Relaxed structures from a DFT study of O on S's site in free-standing monolayer 1T-ZrS2

They can include metastable forms and reference structures, such as a clean host or a free molecule. Learned potentials proposed many of the starting structures, and made any amorphous part.

A slab (OS71Zr36, net moment 2 μB), relaxed in HSE06:
108
Lattice="22.0655 0 0 -11.0328 19.1093 0 0 0 19" pbc="T T F"
S 1.045 1.265 7.825
S 21.024 1.264 7.823
S 9.192 1.103 8.087
S 12.872 1.102 8.086
S 0 16.981 8.118
S 5.452 1.005 8.204
S 16.612 1.005 8.2
S 3.565 4.206 8.188
S 18.501 4.206 8.185
S 7.314 4.252 8.154
S 11.032 4.271 8.153
S 14.75 4.252 8.152
S 0.001 4.428 8.153
S 5.508 7.441 8.182
S 16.558 7.441 8.18
S -1.838 7.47 8.189
S 1.838 7.469 8.19
S 9.185 7.455 8.195
S 12.88 7.455 8.195
S -3.691 10.62 8.204
S 0 10.614 8.195
S 3.691 10.619 8.204
S 7.362 10.646 8.246
S 14.704 10.646 8.246
S -5.545 13.789 8.206
S -1.848 13.786 8.161
S 1.848 13.785 8.161
S 5.544 13.788 8.204
S -3.684 16.972 8.162
S 3.683 16.972 8.16
S 11.033 10.664 8.261
S 9.208 13.858 8.294
S 12.858 13.858 8.295
S -7.365 17.049 8.301
S 7.365 17.048 8.298
S 11.034 17.114 8.402
Zr 7.493 0.009 9.565
Zr 11.032 0.005 9.558
Zr 14.572 0.008 9.563
Zr 5.495 3.178 9.559
Zr 9.199 3.184 9.577
Zr 12.866 3.184 9.576
Zr 16.571 3.178 9.556
Zr 3.689 6.382 9.577
Zr 7.355 6.358 9.62
Zr 11.033 6.366 9.613
Zr 14.711 6.357 9.618
Zr 18.377 6.382 9.575
Zr 0 6.462 9.638
Zr -1.844 9.586 9.638
Zr 1.844 9.586 9.638
Zr -3.653 12.732 9.632
Zr 3.653 12.732 9.632
Zr 0 12.763 9.598
Zr -5.451 15.851 9.618
Zr -1.813 15.939 9.577
Zr 1.812 15.939 9.576
Zr 5.45 15.85 9.616
Zr -1.687 3.261 9.664
Zr 1.686 3.261 9.667
Zr 9.194 9.549 9.664
Zr 12.871 9.548 9.664
Zr -5.522 9.563 9.656
Zr 5.522 9.563 9.657
Zr -7.359 12.744 9.72
Zr 7.359 12.744 9.719
Zr 11.033 12.751 9.732
Zr -9.198 15.945 9.731
Zr 9.197 15.946 9.729
Zr -7.064 18.98 9.847
Zr 7.063 18.98 9.844
Zr 0 0.13 9.919
O 0 2.219 10.425
S 3.544 2.112 10.958
S 7.34 2.133 11
S 11.033 2.131 11.007
S 14.726 2.133 10.998
S 18.521 2.112 10.954
S 5.483 5.278 11.025
S 9.186 5.298 11.04
S 12.88 5.298 11.039
S 16.583 5.277 11.023
S 0 14.874 11.031
S -1.818 18.034 11.041
S 1.818 18.034 11.04
S -1.801 5.308 11.069
S 1.8 5.309 11.071
S -3.67 8.466 11.057
S 3.67 8.467 11.057
S 7.347 8.474 11.074
S 11.033 8.481 11.079
S 14.719 8.474 11.074
S 0 8.551 11.088
S -5.495 11.676 11.099
S -1.833 11.703 11.074
S 1.833 11.703 11.074
S 5.495 11.677 11.099
S 9.19 11.676 11.136
S 12.875 11.675 11.136
S -7.323 14.888 11.119
S -3.649 14.869 11.06
S 3.649 14.87 11.059
S 7.323 14.888 11.117
S -9.15 18.181 11.133
S 9.149 18.181 11.131
S 11.032 14.902 11.174
S -5.369 17.994 11.177
S 5.368 17.994 11.174

A slab (OS71Zr36, charge +2), relaxed in rev-vdW-DF2:
108
Lattice="21.9866 0 0 -10.9933 19.041 0 0 0 19" pbc="T T F"
S 1.056 1.23 7.844
S 20.922 1.231 7.847
S 0 16.943 7.914
S 9.151 1.106 7.95
S 12.836 1.107 7.951
S 10.993 4.26 8.05
S 0 10.555 8.038
S -1.855 13.724 7.964
S 1.855 13.724 7.965
S -3.714 16.922 7.97
S 3.714 16.923 7.971
S 5.369 1.012 8.097
S 16.618 1.013 8.098
S 3.531 4.175 8.118
S 7.275 4.242 8.06
S 14.711 4.242 8.062
S 18.455 4.176 8.12
S -0.001 4.387 8.111
S -1.825 7.424 8.088
S 1.824 7.424 8.087
S 5.486 7.405 8.084
S 9.15 7.427 8.11
S 12.837 7.427 8.11
S 16.5 7.405 8.085
S -3.687 10.566 8.061
S 3.687 10.566 8.061
S 7.348 10.6 8.143
S 14.639 10.6 8.143
S -5.56 13.725 8.059
S 5.56 13.726 8.059
S 10.993 10.623 8.181
S 9.192 13.808 8.22
S 12.794 13.807 8.219
S -7.4 17.002 8.194
S 7.401 17.002 8.194
S 10.993 17.067 8.378
Zr 7.401 0.023 9.37
Zr 10.994 0.006 9.384
Zr 14.587 0.023 9.37
Zr 0 12.706 9.418
Zr -1.825 15.862 9.353
Zr 1.826 15.862 9.354
Zr 5.452 3.188 9.5
Zr 9.152 3.202 9.491
Zr 12.834 3.202 9.492
Zr 16.533 3.19 9.502
Zr 7.314 6.345 9.545
Zr 14.673 6.346 9.546
Zr -3.659 6.368 9.498
Zr 3.66 6.367 9.496
Zr 10.993 6.357 9.527
Zr -1.831 9.54 9.525
Zr 1.832 9.541 9.524
Zr -3.65 12.673 9.475
Zr 3.65 12.673 9.476
Zr -5.468 15.785 9.455
Zr 5.468 15.786 9.455
Zr 0 6.417 9.587
Zr -5.5 9.529 9.559
Zr 5.5 9.529 9.559
Zr 9.16 9.514 9.596
Zr 12.826 9.515 9.596
Zr 7.343 12.689 9.632
Zr 14.644 12.689 9.632
Zr -1.688 3.241 9.665
Zr 1.687 3.24 9.663
Zr 10.993 12.693 9.681
Zr 9.178 15.871 9.692
Zr 12.809 15.87 9.691
Zr -7.111 18.917 9.772
Zr 7.113 18.918 9.77
Zr 0.001 0.119 9.97
O 0 2.207 10.46
S 0 14.847 10.833
S -1.821 17.983 10.832
S 1.821 17.983 10.832
S 3.553 2.107 10.945
S 7.316 2.086 10.894
S 10.993 2.084 10.883
S 14.67 2.086 10.895
S 18.434 2.107 10.947
S -1.818 11.693 10.931
S 1.817 11.693 10.931
S -3.621 14.841 10.891
S 3.622 14.841 10.891
S -1.805 5.319 11.041
S 1.804 5.317 11.04
S 5.46 5.263 10.971
S 9.151 5.266 10.969
S 12.834 5.266 10.97
S 16.526 5.264 10.972
S 7.306 8.442 11.014
S 10.993 8.435 11.028
S 14.68 8.443 11.014
S -3.647 8.452 10.981
S 3.647 8.451 10.981
S 0 8.553 11.008
S -5.447 11.646 10.998
S 5.448 11.645 10.999
S -7.257 14.83 11.042
S 7.257 14.83 11.042
S -5.344 17.936 11.03
S 5.346 17.937 11.03
S 9.142 11.625 11.085
S 12.845 11.625 11.085
S 10.994 14.824 11.156
S -9.101 18.075 11.151
S 9.102 18.075 11.151

A slab (OS71Zr36), relaxed in rev-vdW-DF2:
108
Lattice="21.9866 0 0 -10.9933 19.041 0 0 0 19" pbc="T T F"
S 1.898 1.02 7.949
S 20.089 1.02 7.949
S 0 4.307 7.948
S 5.526 1.057 8.08
S 9.166 1.056 8.134
S 12.821 1.056 8.134
S 16.46 1.057 8.082
S 3.639 4.217 8.051
S 7.33 4.233 8.109
S 10.994 4.23 8.132
S 14.657 4.233 8.11
S 18.348 4.216 8.051
S -1.847 7.431 8.081
S 1.846 7.431 8.081
S 5.498 7.406 8.11
S 9.162 7.406 8.13
S 12.825 7.406 8.13
S 16.488 7.405 8.11
S -3.666 10.583 8.135
S 0 10.586 8.137
S 3.666 10.584 8.136
S 7.327 10.58 8.135
S 10.993 10.578 8.131
S 14.659 10.58 8.134
S -5.493 13.748 8.135
S 5.493 13.748 8.136
S -1.832 13.752 8.149
S 1.832 13.752 8.149
S 9.162 13.75 8.112
S 12.825 13.75 8.111
S -7.313 16.9 8.081
S -3.657 16.921 8.137
S 0 16.924 8.149
S 3.658 16.921 8.138
S 7.313 16.9 8.083
S 10.993 16.955 8.052
Zr 0 0.111 9.446
Zr -1.737 3.119 9.448
Zr 1.735 3.119 9.447
Zr 3.66 0.003 9.476
Zr 18.328 0.004 9.477
Zr 5.465 3.173 9.519
Zr 16.52 3.174 9.52
Zr -3.649 6.321 9.52
Zr 0.001 6.342 9.476
Zr 3.65 6.321 9.519
Zr -9.177 15.894 9.521
Zr 9.176 15.895 9.522
Zr 7.326 0.002 9.583
Zr 10.994 0.003 9.595
Zr 14.662 0.002 9.584
Zr 9.153 3.173 9.581
Zr 12.833 3.173 9.582
Zr 7.32 6.341 9.569
Zr 10.994 6.346 9.582
Zr 14.667 6.342 9.569
Zr -5.492 9.514 9.582
Zr -1.833 9.516 9.583
Zr 1.833 9.517 9.584
Zr 5.493 9.515 9.583
Zr 9.16 9.521 9.584
Zr 12.827 9.522 9.584
Zr -7.332 12.701 9.583
Zr -3.667 12.692 9.596
Zr 0 12.692 9.6
Zr 3.668 12.693 9.597
Zr 7.332 12.702 9.584
Zr 10.993 12.705 9.571
Zr -5.501 15.869 9.584
Zr -1.834 15.868 9.599
Zr 1.834 15.868 9.6
Zr 5.5 15.87 9.585
O 0 2.116 10.131
S 3.576 2.123 10.93
S 18.411 2.124 10.931
S -1.795 5.209 10.93
S 1.795 5.209 10.931
S -9.212 18.056 10.931
S 9.212 18.056 10.932
S 7.292 2.13 11.01
S 10.993 2.125 11.036
S 14.694 2.13 11.01
S 5.465 5.271 10.993
S 9.151 5.29 11.029
S 12.836 5.29 11.029
S 16.521 5.271 10.993
S -3.658 8.424 11.011
S 0 8.418 10.998
S 3.658 8.423 11.011
S 7.324 8.453 11.03
S 10.993 8.462 11.036
S 14.662 8.453 11.03
S -5.505 11.631 11.038
S -1.835 11.624 11.044
S 1.835 11.624 11.045
S 5.505 11.631 11.039
S 9.167 11.645 11.031
S 12.82 11.645 11.031
S -7.359 14.834 11.011
S -3.676 14.813 11.044
S 3.676 14.813 11.045
S 7.359 14.835 11.012
S 10.994 14.846 10.995
S -5.535 18.005 10.998
S -1.841 17.992 11.044
S 1.84 17.992 11.044
S 5.534 18.006 10.999
S 0 14.81 11.052
